Relaxed structures from a DFT study of an N vacancy near the interface of Si3N4 on the polar faces of Al0.25Ga0.75N

They can include metastable forms and reference structures, such as a clean host or a free molecule. Learned potentials proposed many of the starting structures, and made any amorphous part.

A periodic cell (Al20Ga55H21N145Si50, charge +1), relaxed in r2SCAN:
291
Lattice="11.4786 0 0 -0.4415 11.4701 0 -0.3003 -0.2072 23.7841" pbc="T T T"
N 10.147 1.296 0.345
N 0.1 6.614 0.527
N 6.711 2.094 0.592
N 9.258 4.41 0.646
N 0.89 3.463 0.726
N 1.678 0.468 0.822
N 6.171 5.149 0.767
N 2.147 8.908 0.816
N 10.589 9.738 0.769
N 4.299 11.064 0.795
N 4.084 2.725 0.869
N 3.18 5.836 0.894
N 8.363 7.451 0.895
N 5.279 8.111 0.91
N 7.458 10.538 0.978
Ga 8.69 2.537 1.089
Al 0.412 1.681 1.274
Ga 11.06 4.859 1.325
Ga 10.198 7.9 1.308
Al 9.256 11.019 1.257
Ga 6.471 0.315 1.433
Ga 3.392 0.948 1.398
Ga 2.778 4.098 1.389
Ga 7.914 5.663 1.428
Al 4.827 6.35 1.437
Ga 1.844 7.055 1.356
Al 0.879 10.232 1.351
Ga 7.022 8.709 1.509
Ga 3.906 9.336 1.522
Ga 5.763 3.452 1.651
N 8.745 2.526 3.115
N 0.363 1.773 3.189
N 11.011 4.838 3.236
N 9.246 10.968 3.175
N 6.532 0.268 3.348
N 2.63 4.071 3.337
N 7.871 5.59 3.345
N 1.771 7.127 3.342
N 10.149 7.871 3.26
N 0.89 10.116 3.265
N 3.497 0.987 3.354
N 4.86 6.367 3.364
N 6.976 8.659 3.42
N 3.913 9.348 3.431
N 5.72 3.386 3.5
Ga 1.694 0.472 3.902
Ga 10.099 1.274 3.875
Ga 0.849 3.529 3.915
Ga 9.231 4.298 3.887
Al 3.078 5.85 3.913
Ga 10.577 9.685 3.895
Ga 7.475 10.474 3.947
Ga 7.033 2.032 3.987
Ga 3.913 2.768 4.006
Al 6.14 5.146 4.029
Ga -0.002 6.615 3.955
Ga 8.373 7.394 3.958
Al 5.245 8.119 4.012
Al 2.149 8.88 3.98
Ga 4.342 11.176 4.031
N 10.104 1.257 5.831
N 9.272 4.309 5.842
N 3.018 5.859 5.83
N 10.55 9.678 5.843
N 1.704 0.483 5.864
N 7.009 1.977 5.918
N 3.912 2.772 5.929
N 0.8 3.56 5.868
N 6.134 5.088 5.887
N -0.016 6.57 5.902
N 8.357 7.388 5.888
N 5.21 8.157 5.884
N 2.171 8.871 5.876
N 7.433 10.485 5.893
N 4.381 11.156 5.97
Al 6.559 0.229 6.541
Ga 0.393 1.76 6.531
Ga 8.787 2.522 6.512
Ga 5.686 3.291 6.542
Ga 2.582 4.072 6.524
Al 11.001 4.813 6.49
Ga 7.912 5.584 6.495
Ga 4.786 6.353 6.531
Al 1.733 7.11 6.478
Ga 10.135 7.897 6.513
Ga 6.996 8.668 6.5
Al 3.902 9.387 6.516
Ga 0.84 10.166 6.538
Ga 9.225 10.943 6.519
Ga 3.462 0.984 6.565
N 6.543 0.227 8.432
N 8.769 2.515 8.443
N 11 4.799 8.386
N 7.845 5.566 8.422
N 1.73 7.106 8.364
N 6.955 8.64 8.438
N 3.926 9.344 8.401
N 3.428 1.015 8.516
N 0.42 1.715 8.497
N 5.639 3.298 8.488
N 2.616 4.019 8.475
N 4.831 6.331 8.477
N 10.115 7.925 8.451
N 0.85 10.205 8.502
N 9.218 10.93 8.469
Ga 9.213 4.323 9.029
Al 6.118 5.047 9.049
Ga -0.035 6.612 9.018
Ga 8.326 7.374 9.014
Al 5.227 8.107 9.03
Ga 10.096 1.245 9.106
Ga 6.989 2.009 9.096
Al 3.904 2.77 9.105
Ga 0.845 3.528 9.127
Ga 3.022 5.828 9.094
Ga 2.156 8.868 9.106
Ga 7.436 10.421 9.088
Ga 4.313 11.146 9.071
Al 1.72 0.466 9.156
Ga 10.563 9.705 9.183
N 9.195 4.313 10.946
N 6.129 5.006 10.939
N -0.027 6.645 10.938
N 8.339 7.386 10.919
N 5.207 8.095 10.911
N 10.07 1.297 11.046
N 3.904 2.771 11
N 2.957 5.848 11.038
N 7.427 10.417 11.046
N 4.261 11.056 11.005
N 1.682 0.46 11.07
N 7.04 1.985 11.062
N 0.816 3.498 11.123
N 2.172 8.811 11.068
N 10.553 9.757 11.199
Ga 10.964 4.87 11.529
Ga 6.46 0.174 11.605
Al 0.354 1.707 11.649
Al 8.788 2.579 11.58
Ga 5.669 3.234 11.637
Ga 7.86 5.622 11.582
Ga 4.78 6.277 11.554
Ga 10.091 7.905 11.61
Ga 6.978 8.6 11.568
Al 3.92 9.272 11.605
Ga 3.466 0.973 11.713
Al 1.656 7.077 11.676
Ga 2.603 4.061 11.788
Ga 9.127 11.028 11.762
Ga 0.938 10.127 11.859
H 0.245 1.484 13.226
H 3.657 1.113 13.284
N 6.084 0.021 13.438
N 8.946 2.933 13.387
N 4.993 6.108 13.449
N 10.779 5.197 13.451
N 8.058 5.753 13.498
N 1.358 7.161 13.546
N 9.961 7.814 13.502
N 6.958 8.275 13.452
N 4.035 8.696 13.544
N 5.574 3.142 13.739
N 2.95 4.264 13.663
N 9.01 -0.01 13.804
N 1.558 9.849 13.795
H -0.023 4.535 13.869
Si 9.138 4.555 13.94
H 4.238 9.628 13.945
H 6.546 3.398 13.952
Si 8.366 7.399 14.014
Si 5.46 7.62 14.041
Si -0.246 6.838 14.126
Si 4.548 4.658 14.217
H 0.447 2.634 14.281
Si 2.354 8.354 14.305
H 9.314 10.963 14.353
Si 5.615 1.351 14.482
Si 6.947 11.175 14.502
Si 8.838 1.712 14.57
N 0.549 3.377 14.985
Si 2.169 3.885 15.125
Si 0.881 10.598 15.104
N 7.267 1.38 15.17
N 1.524 0.792 15.435
N 10.645 10.642 15.501
N 9.202 4.298 15.608
N 3.363 2.727 15.731
N 8.412 7.806 15.727
N 4.657 0.475 15.797
N 10.095 1.823 15.781
N 5.64 7.653 15.752
N 6.576 10.17 15.809
N -0.445 6.754 15.879
Si 10.627 3.444 16.015
N 4.695 4.839 15.951
N 2.766 8.059 15.983
Si -0.11 0.782 16.143
Si 3.025 1.172 16.193
H 9.009 5.068 16.235
N 1.935 5.252 16.24
Si 6.993 8.565 16.305
Si 4.314 7.931 16.734
N 1.224 9.97 16.73
Si 4.546 3.352 16.848
Si 9.718 7.495 16.788
Si 5.247 10.857 16.8
H 6.456 2.1 17.004
Si 0.491 5.758 16.995
Si 3.42 5.387 17.061
Si -0.425 10.133 17.109
N 4.198 9.578 17.382
N -0.375 4.18 17.465
Si 2.471 9.172 17.457
N 5.702 2.391 17.631
H 6.753 5.787 17.832
N 10.223 8.875 17.78
N -0.153 0.252 17.854
N 2.62 1.307 17.874
N 3.958 6.73 17.941
N 9.298 6.337 17.996
N 7.027 8.732 18.015
N 6.778 0.096 18.08
N 3.476 3.99 18.054
H 1.915 0.651 18.186
H 8.936 2.108 18.195
N 0.535 6.787 18.419
Si 7.849 5.796 18.813
Si 7.313 10.325 18.751
N 9.66 2.158 18.914
Si 2.81 2.691 18.869
Si 10.12 3.858 18.897
Si 5.83 1.278 19.066
Si 10.336 0.629 19.232
Si 10.52 6.468 19.215
N 2.047 8.911 19.219
N 8.94 10.637 19.348
N 8.481 4.321 19.386
Si 10.082 9.274 19.481
Si 6.452 8.067 19.567
Si 4.153 6.309 19.674
Si 1.508 7.334 19.783
N 4.914 -0.141 19.881
N 4.108 2.274 19.931
N 11.01 4.942 19.923
N 1.499 3.03 19.988
N 5.165 5.063 20.096
N 2.446 5.923 20.102
N 7.471 6.844 20.148
N 4.817 7.938 20.102
N 9.908 7.75 20.179
N 6.609 9.691 20.19
N 6.561 2.392 20.312
Si 1.196 4.697 20.416
N -0.057 9.941 20.443
Si 1.69 10.126 20.51
Si 5.141 3.495 20.573
N 2.148 0.433 20.652
Si 7.855 3.408 20.72
Si 4.731 9.668 20.657
Si 3.837 0.804 20.767
N 10.89 0.983 20.979
Si 1.005 1.667 21.005
H -0.467 10.691 21.007
Si 8.691 7.336 21.312
N 0.687 7.375 21.46
H 0.105 8.213 21.466
N 3.075 9.844 21.609
H 7.432 0.73 21.829
Si 7.208 9.947 21.788
N 9.143 2.914 21.903
N 8.259 0.141 21.97
N 7.317 4.552 22.031
Si 9.58 1.255 22.231
N 0.816 4.744 22.154
N 9.604 6.011 22.219
N 8.22 8.675 22.223
N 4.857 3.579 22.304
N 5.499 9.951 22.304
N 4.333 0.887 22.406
Si -0.131 6.209 22.505
H 5.3 6.305 22.477
Si 8.864 4.485 22.698
Si 5.804 4.947 22.724
Si 0.89 3.239 22.843
Si 4.063 10.696 22.832
Si 4.854 2.21 23.281
H 10.229 9.484 23.529
H 1.955 8.677 23.58
H 8.006 7.448 23.666
H 4.994 7.982 23.673
H 6.949 10.31 23.774

A periodic cell (Al20Ga55H21N145Si50, charge +1), relaxed in HSE06:
291
Lattice="11.4786 0 0 -0.4415 11.4701 0 -0.3003 -0.2072 23.7841" pbc="T T T"
H 7.241 10.428 0.005
N 10.123 1.198 0.413
N 0.075 6.596 0.529
N 6.68 2.074 0.624
N 0.794 3.431 0.678
N 9.181 4.422 0.657
N 6.173 5.108 0.81
N 2.127 8.883 0.837
N 10.572 9.701 0.804
N 4.292 11.031 0.792
N 1.657 0.433 0.867
N 4.056 2.695 0.899
N 3.153 5.8 0.925
N 8.342 7.433 0.912
N 5.259 8.068 0.918
N 7.437 10.494 0.992
Ga 8.69 2.523 1.121
Al 0.395 1.66 1.294
Ga 2.656 4.043 1.28
Ga 11.021 4.817 1.333
Ga 10.188 7.865 1.322
Al 9.238 10.971 1.302
Ga 6.464 0.282 1.442
Ga 3.371 0.916 1.415
Ga 1.818 7.023 1.362
Al 0.857 10.203 1.386
Ga 7.91 5.647 1.472
Al 4.795 6.308 1.457
Ga 6.998 8.673 1.532
Ga 3.888 9.304 1.527
Ga 5.716 3.417 1.693
N 8.729 2.504 3.138
N 0.346 1.747 3.214
N 9.222 10.933 3.213
N 2.593 4.036 3.299
N 10.982 4.818 3.25
N 10.126 7.843 3.279
N 0.872 10.085 3.296
N 6.518 0.242 3.359
N 3.485 0.957 3.37
N 7.852 5.572 3.382
N 4.844 6.337 3.376
N 1.749 7.102 3.35
N 6.956 8.631 3.44
N 3.9 9.323 3.437
N 5.699 3.362 3.533
Ga 1.68 0.447 3.91
Ga 10.085 1.247 3.889
Ga 0.831 3.51 3.915
Ga 9.214 4.277 3.909
Al 3.051 5.807 3.889
Ga 10.56 9.652 3.916
Ga 7.014 2.006 4.003
Ga 3.873 2.754 4
Ga -0.02 6.588 3.966
Ga 8.355 7.371 3.984
Al 5.223 8.089 4.024
Al 2.136 8.848 3.992
Ga 7.453 10.446 3.967
Ga 4.328 11.15 4.043
Al 6.122 5.123 4.052
N 10.09 1.235 5.847
N 3.005 5.832 5.824
N 1.692 0.461 5.876
N 6.996 1.955 5.933
N 3.893 2.751 5.932
N 0.785 3.539 5.877
N 9.258 4.288 5.863
N 6.12 5.067 5.908
N -0.029 6.55 5.915
N 8.345 7.37 5.912
N 5.197 8.133 5.897
N 2.162 8.849 5.889
N 10.538 9.656 5.864
N 7.419 10.462 5.911
N 4.369 11.134 5.983
Ga 0.382 1.74 6.536
Ga 8.775 2.5 6.524
Ga 5.666 3.268 6.545
Ga 2.567 4.052 6.524
Al 10.991 4.792 6.5
Ga 7.899 5.564 6.508
Ga 4.766 6.33 6.533
Al 1.725 7.084 6.478
Ga 10.126 7.876 6.527
Ga 6.98 8.647 6.513
Al 3.893 9.365 6.524
Ga 0.832 10.145 6.545
Ga 9.213 10.922 6.53
Al 6.546 0.207 6.553
Ga 3.449 0.965 6.57
N 6.536 0.211 8.446
N 10.994 4.783 8.398
N 7.839 5.55 8.436
N 1.728 7.088 8.369
N 3.922 9.327 8.412
N 3.422 0.998 8.524
N 0.414 1.698 8.507
N 8.762 2.499 8.456
N 5.631 3.281 8.495
N 2.61 4.004 8.479
N 4.823 6.315 8.483
N 10.111 7.908 8.465
N 6.947 8.625 8.451
N 0.846 10.188 8.511
N 9.211 10.914 8.481
Ga 9.207 4.307 9.034
Ga -0.036 6.596 9.019
Ga 8.319 7.359 9.019
Al 5.222 8.089 9.037
Ga 10.091 1.231 9.111
Ga 6.981 1.996 9.1
Al 3.897 2.756 9.11
Ga 0.842 3.51 9.128
Al 6.11 5.032 9.054
Ga 3.018 5.81 9.099
Ga 2.152 8.851 9.106
Ga 7.429 10.406 9.094
Ga 4.307 11.129 9.075
Al 1.715 0.451 9.162
Ga 10.56 9.691 9.187
N 6.128 4.995 10.947
N -0.02 6.634 10.943
N 8.341 7.377 10.925
N 5.207 8.078 10.922
N 3.901 2.76 11.007
N 9.197 4.306 10.954
N 2.961 5.834 11.044
N 4.262 11.041 11.012
N 1.683 0.447 11.083
N 10.068 1.289 11.052
N 7.036 1.974 11.068
N 0.819 3.489 11.124
N 2.173 8.801 11.073
N 7.427 10.406 11.054
N 10.554 9.749 11.204
Ga 10.969 4.859 11.528
Ga 6.46 0.162 11.606
Al 0.353 1.701 11.648
Al 8.785 2.572 11.581
Ga 5.667 3.223 11.637
Ga 7.861 5.614 11.581
Ga 4.78 6.262 11.566
Ga 10.096 7.894 11.602
Ga 6.978 8.589 11.57
Al 3.921 9.257 11.607
Ga 3.47 0.961 11.71
Al 1.665 7.068 11.677
Ga 2.603 4.049 11.793
Ga 9.128 11.021 11.759
Ga 0.939 10.113 11.863
H 0.244 1.491 13.228
H 3.693 1.114 13.293
N 6.085 0.018 13.441
N 8.935 2.938 13.387
N 10.794 5.193 13.452
N 8.073 5.76 13.494
N 5.002 6.087 13.465
N 1.383 7.157 13.547
N 9.98 7.806 13.494
N 6.965 8.265 13.456
N 4.046 8.677 13.559
N 5.565 3.127 13.748
N 2.95 4.254 13.674
N 9.008 0 13.815
N 1.572 9.837 13.815
H -0.018 4.531 13.877
Si 9.149 4.559 13.929
H 4.258 9.61 13.947
H 6.536 3.378 13.963
Si 8.384 7.401 14.005
Si 5.474 7.601 14.045
Si -0.223 6.835 14.11
Si 4.546 4.638 14.232
H 0.449 2.644 14.302
Si 2.372 8.346 14.32
H 9.309 10.979 14.362
Si 5.599 1.346 14.473
Si 6.946 11.188 14.503
Si 8.83 1.722 14.573
N 0.551 3.383 15.007
Si 2.171 3.888 15.138
Si 0.905 10.613 15.113
N 7.254 1.383 15.169
N 1.529 0.811 15.422
N 10.676 10.654 15.52
N 9.204 4.316 15.597
N 8.45 7.845 15.713
N 4.648 0.469 15.796
N 10.093 1.838 15.768
N 3.354 2.73 15.751
N 5.668 7.646 15.757
N 6.577 10.174 15.804
N -0.388 6.786 15.862
Si 10.616 3.458 16.02
N 4.691 4.82 15.971
N 2.791 8.051 16.016
Si -0.106 0.808 16.131
Si 3.019 1.172 16.205
H 9.045 5.111 16.2
N 1.943 5.244 16.259
Si 7.016 8.576 16.288
Si 9.802 7.581 16.733
Si 4.352 7.923 16.752
N 1.281 10.026 16.752
Si 5.249 10.855 16.787
Si 4.519 3.338 16.872
H 6.385 2.04 16.97
Si 0.493 5.756 17.001
Si 3.425 5.377 17.076
Si -0.369 10.197 17.137
N 4.232 9.566 17.399
N 11.072 4.215 17.462
Si 2.498 9.171 17.466
N 5.662 2.353 17.623
H 6.801 6.066 17.706
N 10.299 8.911 17.771
N -0.151 0.311 17.855
N 2.603 1.324 17.878
N 9.407 6.437 17.936
N 4.034 6.694 17.96
N 7.053 8.747 18.006
N 6.795 0.104 18.057
N 3.481 3.994 18.1
H 1.915 0.654 18.195
H 8.747 2.167 18.402
N 0.617 6.758 18.439
Si 7.936 6.014 18.642
Si 7.332 10.339 18.72
N 9.62 2.213 18.92
Si 2.695 2.712 18.875
Si 10.051 3.897 18.882
Si 5.873 1.265 19.038
Si 10.304 0.674 19.227
N 8.353 4.444 19.177
Si 10.579 6.517 19.214
N 2.097 8.889 19.22
N 8.94 10.652 19.301
Si 10.099 9.301 19.46
Si 6.48 8.108 19.566
Si 4.256 6.261 19.673
Si 1.608 7.29 19.794
N 4.914 -0.055 19.867
N 1.329 3.025 19.917
N 10.932 4.977 19.915
N 3.83 2.326 20.088
N 5.413 4.902 20.069
N 2.553 5.866 20.139
N 7.51 6.871 20.104
N 4.875 7.901 20.126
N 9.92 7.781 20.163
N 6.601 9.741 20.165
N 6.446 2.47 20.25
Si 7.125 4.071 20.282
N -0.044 9.931 20.409
Si 1.13 4.672 20.456
Si 1.687 10.12 20.49
Si 4.75 9.708 20.647
N 2.096 0.406 20.686
Si 4.956 3.359 20.681
Si 3.767 0.786 20.795
N 10.854 0.909 20.941
H -0.441 10.721 20.93
Si 0.942 1.678 21.035
Si 8.72 7.38 21.31
N 0.714 7.345 21.415
H 0.131 8.18 21.373
N 3.115 9.875 21.56
H 7.482 0.867 21.712
Si 7.23 10.036 21.764
N 8.267 0.257 21.956
N 7.403 4.417 22.004
N 0.769 4.742 22.163
N 9.59 6.048 22.214
N 8.228 8.742 22.176
Si 9.688 1.242 22.296
N 9.952 3.022 22.317
N 5.522 9.993 22.277
N 4.326 0.88 22.417
N 4.859 3.566 22.383
H 5.476 6.201 22.429
Si -0.126 6.198 22.494
Si 0.235 3.211 22.719
Si 8.969 4.447 22.663
Si 5.904 4.848 22.82
Si 4.079 10.7 22.832
Si 4.832 2.169 23.342
H 1.917 8.662 23.602
H 10.215 9.468 23.567
H 7.989 7.386 23.684
H 4.977 7.928 23.683

A periodic cell (Al20Ga55H21N145Si50, net moment 1 μB), relaxed in HSE06:
291
Lattice="11.4786 0 0 -0.4415 11.4701 0 -0.3003 -0.2072 23.7841" pbc="T T T"
H 7.336 10.325 0.022
N 10.195 1.184 0.443
N 0.073 6.603 0.527
N 0.782 3.439 0.703
N 9.198 4.417 0.68
N 7.026 1.986 0.805
N 6.146 5.058 0.776
N 2.153 8.894 0.834
N 10.595 9.68 0.816
N 4.33 11.071 0.792
N 1.685 0.425 0.882
N 3.945 2.723 0.893
N 3.135 5.799 0.942
N 8.342 7.388 0.921
N 5.269 8.043 0.922
N 7.49 10.421 1.012
Ga 8.78 2.496 1.234
Al 0.422 1.652 1.307
Ga 11.009 4.826 1.343
Ga 10.181 7.85 1.326
Al 9.271 10.961 1.313
Ga 6.565 0.282 1.429
Ga 3.401 0.901 1.432
Ga 5.776 3.225 1.445
Ga 2.596 4.075 1.379
Ga 1.82 7.042 1.357
Al 0.875 10.198 1.392
Ga 7.885 5.594 1.462
Al 4.793 6.269 1.456
Ga 7.012 8.633 1.548
Ga 3.925 9.324 1.504
N 0.383 1.741 3.235
N 8.821 2.512 3.248
N 9.251 10.931 3.23
N 11.002 4.826 3.266
N 10.134 7.836 3.287
N 0.89 10.083 3.304
N 6.551 0.207 3.375
N 3.513 0.954 3.377
N 5.705 3.33 3.386
N 2.592 4.046 3.354
N 7.86 5.552 3.379
N 4.85 6.325 3.374
N 1.759 7.11 3.354
N 3.92 9.319 3.425
N 6.972 8.611 3.455
Ga 1.71 0.446 3.913
Ga 10.126 1.237 3.929
Ga 7.032 2.01 3.94
Ga 0.833 3.506 3.939
Ga 9.239 4.282 3.938
Al 3.06 5.817 3.898
Ga 10.577 9.645 3.919
Ga 3.925 2.761 3.968
Al 6.12 5.065 3.988
Ga -0.005 6.591 3.969
Ga 8.361 7.347 3.981
Al 5.237 8.076 4.016
Al 2.159 8.852 3.986
Ga 7.476 10.433 3.97
Ga 4.366 11.144 4.033
N 3.015 5.835 5.832
N 1.71 0.458 5.883
N 10.117 1.223 5.884
N 7.008 1.955 5.907
N 3.912 2.75 5.915
N 0.793 3.536 5.899
N 9.274 4.296 5.891
N 6.127 5.046 5.868
N -0.014 6.549 5.924
N 8.355 7.36 5.915
N 5.209 8.126 5.894
N 2.178 8.848 5.889
N 10.555 9.648 5.872
N 7.44 10.452 5.921
N 4.385 11.128 5.983
Al 6.564 0.21 6.533
Ga 8.783 2.495 6.51
Ga 5.684 3.257 6.528
Ga 2.584 4.047 6.512
Al 11.003 4.795 6.513
Ga 7.896 5.556 6.496
Ga 4.785 6.317 6.513
Al 1.737 7.087 6.478
Ga 10.135 7.869 6.526
Ga 6.992 8.642 6.505
Al 3.908 9.362 6.518
Ga 0.848 10.143 6.542
Ga 9.229 10.912 6.538
Ga 3.47 0.966 6.556
Ga 0.401 1.734 6.55
N 6.546 0.212 8.436
N 11.003 4.785 8.411
N 7.839 5.549 8.431
N 1.735 7.09 8.371
N 6.953 8.623 8.449
N 3.93 9.326 8.409
N 3.432 0.999 8.519
N 0.425 1.697 8.521
N 8.768 2.498 8.452
N 5.64 3.28 8.487
N 2.62 4.004 8.474
N 4.833 6.311 8.472
N 10.117 7.907 8.468
N 0.855 10.188 8.514
N 9.22 10.911 8.491
Ga 9.21 4.306 9.026
Al 6.114 5.03 9.048
Ga -0.029 6.598 9.021
Ga 8.323 7.356 9.013
Al 5.229 8.086 9.027
Ga 10.097 1.232 9.107
Ga 6.989 1.996 9.09
Al 3.906 2.756 9.1
Ga 0.853 3.512 9.127
Ga 3.028 5.81 9.087
Ga 2.161 8.853 9.104
Ga 7.434 10.405 9.086
Ga 4.318 11.131 9.062
Al 1.726 0.451 9.161
Ga 10.568 9.69 9.187
N 9.197 4.31 10.95
N 6.128 4.997 10.943
N -0.019 6.639 10.945
N 8.341 7.379 10.921
N 5.208 8.08 10.915
N 3.904 2.763 11
N 2.963 5.838 11.036
N 4.265 11.043 11.003
N 1.688 0.449 11.083
N 10.069 1.292 11.051
N 7.037 1.977 11.063
N 0.82 3.494 11.124
N 2.175 8.804 11.072
N 7.428 10.409 11.05
N 10.556 9.752 11.207
Ga 10.969 4.863 11.525
Ga 6.462 0.165 11.6
Al 0.356 1.704 11.642
Al 8.786 2.576 11.577
Ga 5.669 3.227 11.632
Ga 7.862 5.617 11.577
Ga 4.781 6.265 11.558
Ga 10.095 7.897 11.601
Ga 6.979 8.591 11.564
Al 3.923 9.26 11.598
Ga 3.475 0.964 11.701
Al 1.666 7.07 11.674
Ga 2.603 4.054 11.783
Ga 9.128 11.024 11.753
Ga 0.94 10.116 11.863
H 0.244 1.499 13.221
H 3.698 1.121 13.286
N 6.077 0.023 13.433
N 8.929 2.946 13.383
N 10.786 5.2 13.45
N 8.066 5.766 13.492
N 4.997 6.096 13.459
N 1.375 7.163 13.544
N 9.972 7.813 13.493
N 6.958 8.272 13.451
N 4.039 8.686 13.552
N 5.555 3.137 13.741
N 2.938 4.27 13.664
N 8.999 0.007 13.812
N 1.558 9.841 13.815
H -0.029 4.537 13.877
Si 9.143 4.566 13.927
H 4.25 9.618 13.941
H 6.524 3.387 13.961
Si 8.376 7.409 14.005
Si 5.467 7.61 14.041
Si -0.231 6.843 14.11
Si 4.534 4.649 14.224
H 0.438 2.647 14.301
Si 2.363 8.353 14.316
H 9.298 10.986 14.362
Si 5.586 1.352 14.464
Si 6.936 11.197 14.499
Si 8.821 1.729 14.569
N 0.539 3.39 15.001
Si 2.157 3.903 15.128
Si 0.884 10.61 15.114
N 7.243 1.393 15.158
N 1.508 0.81 15.406
N 10.656 10.653 15.524
N 9.195 4.322 15.595
N 3.338 2.74 15.729
N 8.437 7.856 15.713
N 4.632 0.477 15.783
N 10.084 1.843 15.762
N 5.657 7.66 15.752
N 6.564 10.186 15.801
N -0.403 6.797 15.861
Si 10.607 3.462 16.021
N 4.673 4.834 15.96
N 2.779 8.06 16.007
Si -0.123 0.808 16.133
Si 2.998 1.182 16.182
H 9.034 5.113 16.201
N 1.926 5.261 16.245
Si 7.004 8.59 16.291
Si 9.787 7.588 16.739
Si 4.339 7.938 16.745
N 1.26 10.025 16.751
Si 5.237 10.872 16.787
Si 4.497 3.35 16.858
H 6.373 2.059 16.955
Si 0.478 5.765 17.001
Si 3.407 5.395 17.066
Si -0.389 10.2 17.144
N 4.214 9.579 17.388
N 11.065 4.221 17.46
Si 2.483 9.177 17.467
N 5.641 2.363 17.599
H 6.804 6.065 17.683
N 2.559 1.342 17.841
N 10.275 8.917 17.78
N -0.173 0.313 17.856
N 9.397 6.439 17.936
N 4.016 6.712 17.951
N 7.035 8.765 18.006
N 6.775 0.125 18.054
N 3.451 4.006 18.078
H 1.891 0.661 18.177
N 0.601 6.767 18.435
H 8.694 2.183 18.51
Si 7.921 6.015 18.64
Si 7.31 10.36 18.726
Si 2.667 2.719 18.849
N 9.621 2.224 18.921
Si 10.047 3.904 18.887
Si 5.835 1.292 19.037
Si 10.294 0.681 19.243
N 8.354 4.453 19.186
Si 10.566 6.521 19.219
N 2.077 8.893 19.216
N 8.921 10.663 19.316
Si 10.074 9.303 19.475
Si 6.465 8.126 19.572
Si 4.252 6.285 19.667
N 4.899 -0.06 19.845
Si 1.591 7.293 19.794
N 1.334 3.035 19.928
N 10.933 4.982 19.914
N 3.857 2.301 19.992
N 5.42 4.93 20.001
N 2.546 5.877 20.134
N 7.488 6.877 20.093
N 4.859 7.924 20.127
N 6.418 2.504 20.223
N 9.894 7.779 20.167
N 6.588 9.756 20.168
Si 7.118 4.077 20.285
N -0.069 9.92 20.427
Si 1.127 4.678 20.47
Si 1.665 10.124 20.482
N 2.054 0.411 20.594
Si 4.93 3.396 20.608
Si 3.726 0.769 20.734
Si 4.732 9.739 20.658
H -0.457 10.726 20.933
N 10.846 0.904 20.952
Si 0.936 1.685 21.048
Si 8.69 7.373 21.314
N 0.691 7.339 21.409
H 0.114 8.179 21.372
N 3.098 9.914 21.554
Si 7.215 10.064 21.765
N 8.281 0.253 22.027
N 7.356 4.393 22.013
N 0.754 4.745 22.17
N 9.557 6.033 22.215
N 8.182 8.736 22.167
H 7.471 0.793 22.342
Si 9.705 1.24 22.337
N 9.943 3.02 22.336
N 4.665 3.688 22.279
N 5.499 10.091 22.266
N 4.165 0.96 22.383
H 5.495 6.214 22.419
Si -0.154 6.191 22.496
Si 0.236 3.209 22.738
Si 8.934 4.422 22.687
Si 5.839 4.83 22.804
Si 4.058 10.814 22.831
Si 3.672 2.48 22.96
H 1.935 8.679 23.599
H 10.24 9.458 23.578
H 7.981 7.34 23.696
H 4.998 7.895 23.687
